Relaxed crystal structures

Ti8ON3 (C2/m), relaxed in r2SCAN+rVV10:
{"group": "C2/m", "cell": {"a": 9.518, "b": 5.956, "c": 7.032, "beta": 132.77}, "sites": [["Ti", "4i", 0.2093, 0, 0.6659], ["Ti", "4i", 0.2958, 0, 0.3386], ["Ti", "8j", 0.0424, 0.2535, 0.8315], ["O", "2a", 0, 0, 0], ["N", "2b", 0, 0.5, 0], ["N", "4f", 0.25, 0.25, 0.5]]}

Sc3TiN4 (Cmmm), relaxed in r2SCAN+rVV10:
{"group": "Cmmm", "cell": {"a": 6.249, "b": 8.811, "c": 3.116}, "sites": [["Sc", "2a", 0, 0, 0], ["Sc", "4f", 0.25, 0.25, 0.5], ["Ti", "2b", 0.5, 0, 0], ["N", "4h", 0.26, 0, 0.5], ["N", "4i", 0, 0.2562, 0]]}

HfTi3N4 (Cmmm), relaxed in r2SCAN+rVV10:
{"group": "Cmmm", "cell": {"a": 6.088, "b": 8.615, "c": 3.053}, "sites": [["Hf", "2a", 0, 0, 0], ["Ti", "2b", 0.5, 0, 0], ["Ti", "4f", 0.25, 0.25, 0.5], ["N", "4h", 0.2576, 0, 0.5], ["N", "4i", 0, 0.2539, 0]]}

Ti5TaN6 (C2/m), relaxed in r2SCAN+rVV10:
{"group": "C2/m", "cell": {"a": 5.212, "b": 9.029, "c": 5.21, "beta": 109.43}, "sites": [["Ti", "2a", 0, 0, 0], ["Ti", "4g", 0, 0.3306, 0], ["Ti", "4h", 0, 0.1661, 0.5], ["Ta", "2d", 0, 0.5, 0.5], ["N", "4i", 0.2483, 0, 0.7535], ["N", "8j", 0.2482, 0.1681, 0.2489]]}

Sc3TiN4 (R-3m), relaxed in r2SCAN+rVV10:
{"group": "R-3m", "cell": {"a": 3.115, "c": 30.668}, "sites": [["Ti", "3a", 0, 0, 0], ["Sc", "3b", 0, 0, 0.5], ["Sc", "6c", 0, 0, 0.2513], ["N", "6c", 0, 0, 0.3718], ["N", "6c", 0, 0, 0.124]]}
